Relaxed structures: P43212 SiO2(100) on P63mc CdS(0001)A

2 cells of SiO2(100) on 8 of CdS(0001)A, with [001] along [11-20]; the film is strained by −3.5% and −4.4% in the plane and +1.5% along its normal. The learned potential PET-MAD placed the film on the substrate, for up to three pairs of terminations. DFT then relaxed up to 6 Å on each side of the interface, with the rest of the substrate held and the rest of the film rigid, and the same atoms of each slab alone.

The interface (56 Cd, 120 O, 56 S and 60 Si atoms), relaxed in r2SCAN+rVV10:
292
Lattice="8.2985 0 0 0 14.3734 0 0 0 56" pbc="T T F"
Cd 8.237 2.398 7.165
Cd 4.087 9.585 7.165
S 4.138 4.802 8.096
S 8.287 11.988 8.096
S 1.906 1.29 8.461
S 6.316 1.287 8.46
S 8.284 4.655 8.462
S 2.167 8.474 8.46
S 6.056 8.477 8.461
S 4.135 11.841 8.462
Cd 4.098 2.542 9.12
Cd 2.188 5.937 9.12
Cd 6.08 5.955 9.137
Cd 8.247 9.729 9.12
Cd 1.93 13.142 9.137
Cd 6.338 13.124 9.12
Cd 8.265 2.427 9.866
Cd 4.116 9.613 9.866
S 4.149 2.393 11.73
S 2.072 5.99 11.734
S 6.226 5.99 11.741
S 0 9.58 11.73
S 2.077 13.177 11.741
S 6.221 13.177 11.734
S 0.002 2.389 12.238
S 4.152 9.576 12.238
Cd 2.075 1.198 12.656
Cd 6.224 1.198 12.656
Cd 0 4.791 12.656
Cd 4.149 4.791 12.656
Cd 2.075 8.384 12.656
Cd 6.224 8.384 12.656
Cd 0 11.978 12.656
Cd 4.149 11.978 12.656
S 2.075 1.198 15.197
S 6.224 1.198 15.197
S 0 4.791 15.197
S 4.149 4.791 15.197
S 2.075 8.384 15.197
S 6.224 8.384 15.197
S 0 11.978 15.197
S 4.149 11.978 15.197
Cd 0 2.396 16.036
Cd 4.149 2.396 16.036
Cd 2.075 5.989 16.036
Cd 6.224 5.989 16.036
Cd 0 9.582 16.036
Cd 4.149 9.582 16.036
Cd 2.075 13.176 16.036
Cd 6.224 13.176 16.036
S 0 2.396 18.577
S 4.149 2.396 18.577
S 2.075 5.989 18.577
S 6.224 5.989 18.577
S 0 9.582 18.577
S 4.149 9.582 18.577
S 2.075 13.176 18.577
S 6.224 13.176 18.577
Cd 2.075 1.198 19.417
Cd 6.224 1.198 19.417
Cd 0 4.791 19.417
Cd 4.149 4.791 19.417
Cd 2.075 8.384 19.417
Cd 6.224 8.384 19.417
Cd 0 11.978 19.417
Cd 4.149 11.978 19.417
S 2.075 1.198 21.958
S 6.224 1.198 21.958
S 0 4.791 21.958
S 4.149 4.791 21.958
S 2.075 8.384 21.958
S 6.224 8.384 21.958
S 0 11.978 21.958
S 4.149 11.978 21.958
Cd 0 2.396 22.797
Cd 4.149 2.396 22.797
Cd 2.075 5.989 22.797
Cd 6.224 5.989 22.797
Cd 0 9.582 22.797
Cd 4.149 9.582 22.797
Cd 2.075 13.176 22.797
Cd 6.224 13.176 22.797
S 4.208 2.27 25.324
S 8.254 2.493 25.338
S 1.795 5.912 25.312
S 6.19 5.941 25.331
S 4.204 9.608 25.332
S 1.881 13.121 25.32
S 6.379 13.188 25.292
S 0.021 9.657 25.38
Cd 3.954 4.764 25.873
Cd 4.115 12.172 25.894
Cd 2.079 8.307 25.992
Cd 6.301 8.325 25.966
Cd 2.01 1.175 26.087
Cd 6.343 1.113 26.294
Cd 8.207 11.944 26.526
Cd 8.079 4.713 26.565
S 4.32 4.789 28.29
S 4.633 12.566 28.263
S 1.872 1.375 28.541
S 2.429 8.417 28.454
Cd 4.321 10.182 28.523
S 6.685 1.863 28.773
Cd 4.194 2.171 28.756
S 6.482 8.657 28.818
S 0.005 5.082 29.171
S 0.231 11.882 29.262
Cd 2.567 13.523 29.339
Cd 4.357 7.013 29.365
Cd 2.297 4.599 29.912
Cd 1.531 9.961 30.209
O 3.618 10.243 30.644
O 6.596 13.818 30.592
O 3.522 3.037 30.718
Si 6.785 1.031 30.753
Si 6.742 8.185 30.89
Si 7.2 12.39 30.927
Si 7.128 5.155 30.961
O 6.393 6.609 30.963
O 3.243 6.265 31.12
O 5.988 4.072 31.22
O 6.041 11.319 31.175
O 3.211 13.137 31.277
O 8.21 8.547 31.545
O 8.123 1.377 31.602
O 5.51 1.569 31.575
Si 4.792 3.029 31.659
O 5.587 8.885 31.741
Si 4.822 10.339 31.662
O 8.157 5.242 32.199
O 8.132 12.536 32.239
Si 2.994 6.642 32.642
O 2.154 0.787 32.705
O 2.168 8.058 32.749
Si 2.971 13.745 32.697
Si 0.773 1.559 32.925
Si 0.762 8.78 32.975
O 1.006 10.374 32.983
O 1.063 3.132 33.122
O 4.288 10.623 33.143
O 4.302 3.301 33.157
Si 0.764 4.676 33.414
O 2.144 5.495 33.419
Si 0.73 11.92 33.439
O 4.345 6.801 33.522
O 4.351 13.951 33.54
O 2.107 12.7 33.63
O 0.096 1.03 34.311
O 0.061 8.27 34.321
Si 4.89 3.278 34.641
Si 4.859 10.502 34.638
O 6.239 2.415 34.682
O 6.178 9.588 34.666
O 0.044 4.956 34.83
O 8.264 12.056 34.847
Si 4.892 6.288 34.949
O 5.319 4.759 35.016
Si 4.906 13.475 34.967
O 5.329 11.942 35.094
O 6.266 7.036 35.246
Si 7.111 1.205 35.277
Si 7.06 8.409 35.29
O 6.278 14.225 35.254
O 3.75 2.753 35.637
O 3.708 9.934 35.599
O 3.808 6.504 36.108
O 3.808 13.69 36.108
Si 0.47 4.843 36.387
Si 0.47 12.03 36.387
O 1.322 3.504 36.517
O 1.322 10.69 36.517
O 7.407 1.445 36.842
Si 2.678 2.739 36.835
O 7.407 8.632 36.842
Si 2.678 9.925 36.835
O 1.335 6.079 36.927
O 1.335 13.266 36.927
O 2.279 1.222 37.067
O 2.279 8.408 37.067
Si 2.697 6.88 37.192
Si 2.697 14.066 37.192
O 7.457 4.711 37.305
O 7.457 11.897 37.305
O 3.304 3.349 38.19
O 3.304 10.536 38.19
Si 6.843 1.164 38.323
Si 6.843 8.351 38.323
O 6.464 6.819 38.5
O 6.464 14.005 38.5
O 5.459 1.94 38.569
O 5.459 9.127 38.569
Si 6.833 5.285 38.674
O 3.27 6.572 38.663
Si 6.833 12.471 38.674
O 3.27 13.758 38.663
O 5.465 4.531 38.969
O 5.465 11.718 38.969
Si 4.613 3.19 39.111
Si 4.613 10.377 39.111
O 7.944 1.612 39.396
O 7.944 8.799 39.396
O 7.822 5.135 39.928
O 7.822 12.322 39.928
Si 2.862 6.783 40.202
Si 2.862 13.969 40.202
O 1.999 0.929 40.324
O 1.999 8.116 40.324
Si 0.648 1.702 40.647
Si 0.648 8.888 40.647
O 4.216 2.995 40.656
O 2.003 5.544 40.743
O 4.216 10.182 40.656
O 2.003 12.73 40.743
O 1.054 3.219 40.87
O 1.054 10.405 40.87
Si 0.638 4.747 41.006
Si 0.638 11.933 41.006
O 4.172 6.922 41.122
O 4.172 14.109 41.122
O 0.026 1.103 42.008
O 0.026 8.29 42.008
Si 4.778 3.274 42.138
Si 4.778 10.461 42.138
O 5.16 4.806 42.315
O 5.16 11.993 42.315
O 6.157 2.492 42.388
O 6.157 9.679 42.388
O 0.068 5.054 42.478
Si 4.798 6.343 42.488
O 0.068 12.241 42.478
Si 4.798 13.529 42.488
O 6.172 7.087 42.781
O 6.172 14.274 42.781
Si 7.013 1.249 42.928
Si 7.013 8.435 42.928
O 3.671 2.832 43.206
O 3.671 10.018 43.206
O 3.784 6.625 43.735
O 3.784 13.811 43.735
Si 0.474 5.041 44.057
Si 0.474 12.227 44.057
O 1.446 3.771 44.37
O 1.27 6.402 44.441
O 1.446 10.957 44.37
O 1.27 13.589 44.441
O 7.418 1.52 44.473
Si 2.828 2.965 44.52
O 7.418 8.707 44.473
Si 2.828 10.151 44.52
Si 2.712 7.02 44.877
Si 2.712 14.207 44.877
O 2.532 1.452 45.021
O 2.532 8.639 45.021
O 7.486 4.92 45.071
O 7.486 12.107 45.071
O 3.92 3.812 45.362
O 3.92 10.999 45.362
Si 7.249 1.43 46.085
Si 7.249 8.617 46.085
O 3.126 6.473 46.329
O 3.126 13.66 46.329
O 5.876 2.223 46.513
Si 6.959 5.471 46.524
O 6.952 7.074 46.49
O 5.876 9.409 46.513
Si 6.959 12.657 46.524
O 6.952 14.26 46.49
O 0.367 2.018 46.74
Si 4.704 3.343 46.684
O 0.367 9.204 46.74
Si 4.704 10.53 46.684
O 5.634 4.675 47.034
O 5.634 11.862 47.034
O 3.285 2.779 47.45
O 3.285 9.965 47.45
O 8.19 5.163 47.618
O 8.19 12.35 47.618
Si 1.752 2.094 47.692
Si 1.752 9.28 47.692
Si 3.271 6.806 47.953
Si 3.271 13.992 47.953
O 1.994 0.64 48.251
O 1.994 7.827 48.251
Si 1.169 4.669 48.36
Si 1.169 11.856 48.36
O 4.645 7.106 48.546
O 4.645 14.293 48.546
O 2.49 5.431 48.632
O 2.49 12.618 48.632
O 1.166 3.165 48.836
O 1.166 10.352 48.836

The strained slab of P43212 SiO2(100) alone (120 O and 60 Si atoms), relaxed in r2SCAN+rVV10:
180
Lattice="8.2985 0 0 0 14.3734 0 0 0 32" pbc="T T F"
O 6.641 13.882 6.727
O 6.306 6.791 6.97
O 4.876 1.64 7.212
O 5.081 9.132 7.182
O 2.831 3.481 7.364
O 2.865 10.809 7.372
O 5.513 4.143 7.499
Si 6.352 8.292 7.451
O 5.474 11.566 7.616
Si 6.089 0.74 7.685
Si 4.236 3.073 7.803
Si 4.263 10.482 7.885
Si 6.383 12.8 7.945
Si 5.705 5.623 8.013
O 7.334 1.618 8.21
O 4.163 6.256 8.245
O 7.622 8.82 8.212
O 1.856 8.087 8.609
O 7.731 12.305 8.677
O 1.569 1.155 8.832
O 5.693 13.992 8.871
Si 2.787 6.787 9.025
O 7.035 5.65 9.053
Si 0.181 1.962 9.252
O 0.344 3.525 9.312
O 1.581 5.73 9.306
Si 0.614 8.872 9.281
O 4.407 2.812 9.462
O 4.418 10.037 9.48
O 1.832 12.877 9.505
Si 2.341 14.346 9.483
O 0.984 10.397 9.591
Si 0.143 5.064 9.71
Si 0.522 11.909 9.758
O 3.673 0.2 10.241
O 3.571 7.342 10.322
O 8.228 1.33 10.745
O 0.018 8.31 10.706
O 4.886 5.012 10.777
O 4.974 12.176 10.84
Si 4.751 3.395 10.896
Si 4.821 10.557 10.932
Si 4.636 6.539 11.228
Si 4.701 13.705 11.221
O 0.003 5.152 11.321
O 6.289 9.948 11.313
O 0.067 12.246 11.276
O 6.193 2.828 11.392
O 6.022 7.327 11.398
O 6.019 0.161 11.531
Si 6.95 1.453 11.748
Si 7.032 8.556 11.701
O 3.679 2.934 12.025
O 3.745 10.124 12.067
O 3.807 6.508 12.555
O 3.807 13.695 12.555
Si 0.469 4.848 12.834
Si 0.469 12.035 12.834
O 1.321 3.508 12.963
O 1.321 10.695 12.963
O 7.406 1.45 13.289
Si 2.677 2.743 13.282
O 7.406 8.636 13.289
Si 2.677 9.93 13.282
O 1.333 6.084 13.374
O 1.333 13.271 13.374
O 2.277 1.226 13.514
O 2.277 8.413 13.514
Si 2.696 6.884 13.639
Si 2.696 14.071 13.639
O 7.456 4.715 13.752
O 7.456 11.902 13.752
O 3.302 3.353 14.637
O 3.302 10.54 14.637
Si 6.841 1.169 14.77
Si 6.841 8.355 14.77
O 6.463 6.823 14.947
O 6.463 14.01 14.947
O 5.457 1.945 15.017
O 5.457 9.132 15.017
Si 6.832 5.289 15.121
O 3.269 6.576 15.11
Si 6.832 12.476 15.121
O 3.269 13.763 15.11
O 5.464 4.535 15.416
O 5.464 11.722 15.416
Si 4.612 3.195 15.558
Si 4.612 10.381 15.558
O 7.942 1.617 15.843
O 7.942 8.803 15.843
O 7.821 5.14 16.375
O 7.821 12.327 16.375
Si 2.861 6.787 16.649
Si 2.861 13.974 16.649
O 1.998 0.933 16.771
O 1.998 8.12 16.771
Si 0.647 1.706 17.094
O 4.215 3 17.103
Si 0.647 8.893 17.094
O 4.215 10.186 17.103
O 2.002 5.548 17.19
O 2.002 12.735 17.19
O 1.053 3.223 17.317
O 1.053 10.41 17.317
Si 0.637 4.751 17.453
Si 0.637 11.938 17.453
O 4.171 6.927 17.569
O 4.171 14.113 17.569
O 0.025 1.107 18.454
O 0.025 8.294 18.454
Si 4.777 3.279 18.585
Si 4.777 10.466 18.585
O 6.156 2.497 18.835
O 5.159 4.811 18.762
O 6.156 9.683 18.835
O 5.159 11.997 18.762
O 0.067 5.058 18.925
Si 4.797 6.347 18.935
O 0.067 12.245 18.925
Si 4.797 13.534 18.935
O 6.171 7.092 19.228
O 6.171 14.279 19.228
Si 7.012 1.253 19.375
Si 7.012 8.44 19.375
O 3.669 2.836 19.653
O 3.669 10.023 19.653
O 3.783 6.629 20.182
O 3.783 13.816 20.182
Si 0.472 5.045 20.504
Si 0.472 12.232 20.504
O 1.445 3.775 20.817
O 1.445 10.962 20.817
O 7.416 1.524 20.92
O 1.269 6.406 20.888
O 7.416 8.711 20.92
O 1.269 13.593 20.888
Si 2.827 2.969 20.967
Si 2.827 10.156 20.967
Si 2.711 7.024 21.325
Si 2.711 14.211 21.325
O 2.531 1.457 21.468
O 7.485 4.925 21.518
O 2.531 8.643 21.468
O 7.485 12.111 21.518
O 3.919 3.817 21.809
O 3.919 11.004 21.809
Si 7.248 1.435 22.532
Si 7.248 8.621 22.532
O 3.124 6.478 22.776
O 3.124 13.664 22.776
O 6.951 7.078 22.937
O 6.951 14.265 22.937
O 5.875 2.227 22.96
Si 6.958 5.475 22.971
O 5.875 9.414 22.96
Si 6.958 12.662 22.971
Si 4.703 3.348 23.131
Si 4.703 10.534 23.131
O 0.366 2.022 23.187
O 0.366 9.209 23.187
O 5.633 4.68 23.481
O 5.633 11.866 23.481
O 3.284 2.783 23.897
O 3.284 9.97 23.897
Si 1.75 2.098 24.139
O 8.188 5.168 24.065
Si 1.75 9.285 24.139
O 8.188 12.354 24.065
Si 3.27 6.81 24.4
Si 3.27 13.997 24.4
O 1.992 0.645 24.698
O 1.992 7.832 24.698
Si 1.168 4.673 24.808
Si 1.168 11.86 24.808
O 4.643 7.111 24.993
O 4.643 14.297 24.993
O 2.489 5.436 25.078
O 2.489 12.623 25.078
O 1.165 3.17 25.283
O 1.165 10.356 25.283
